Relaxed structures: P4/nmm InBi(001) on Fm-3m BaSe(100)

1 cell of InBi(001) on 1 of BaSe(100), with [010] along [011]; the film is strained by −4.0% and −4.0% in the plane and +8.5% along its normal. The learned potential PET-MAD placed the film on the substrate, for up to three pairs of terminations. DFT then relaxed up to 6 Å on each side of the interface, with the rest of the substrate held and the rest of the film rigid, and the same atoms of each slab alone.

The interface (6 Ba, 6 Bi, 6 In and 6 Se atoms), relaxed in r2SCAN+rVV10:
24
Lattice="4.6734 0 0 0 4.6734 0 0 0 48" pbc="T T F"
Se 0.002 0.005 6.738
Ba 2.339 2.341 6.76
Ba 0.003 0.005 9.99
Se 2.338 2.343 9.995
Se 0 0 13.31
Ba 2.337 2.337 13.31
Ba 0 0 16.615
Se 2.337 2.337 16.615
Ba 2.338 2.336 19.915
Se 0.002 4.673 19.93
Ba 0.01 0.003 23.207
Se 2.374 2.338 23.154
Bi 0.717 2.373 26.252
In 0.521 0.04 28.193
In 2.998 2.385 28.223
Bi 2.786 0.052 30.185
Bi 0.512 2.385 31.826
In 0.513 0.049 33.806
In 2.85 2.386 33.802
Bi 2.85 0.048 35.78
Bi 0.508 2.381 37.41
In 0.518 0.049 39.37
In 2.847 2.393 39.369
Bi 2.855 0.057 41.273

The strained slab of P4/nmm InBi(001) alone (6 Bi and 6 In atoms), relaxed in r2SCAN+rVV10:
12
Lattice="4.6734 0 0 0 4.6734 0 0 0 28" pbc="T T F"
Bi 0.561 2.387 6.476
In 0.56 0.05 8.412
In 2.898 2.384 8.412
Bi 2.896 0.046 10.395
Bi 0.557 2.382 12.021
In 0.559 0.046 14.002
In 2.895 2.383 13.997
Bi 2.895 0.045 15.976
Bi 0.553 2.378 17.605
In 0.563 0.046 19.566
In 2.893 2.39 19.564
Bi 2.901 0.054 21.469
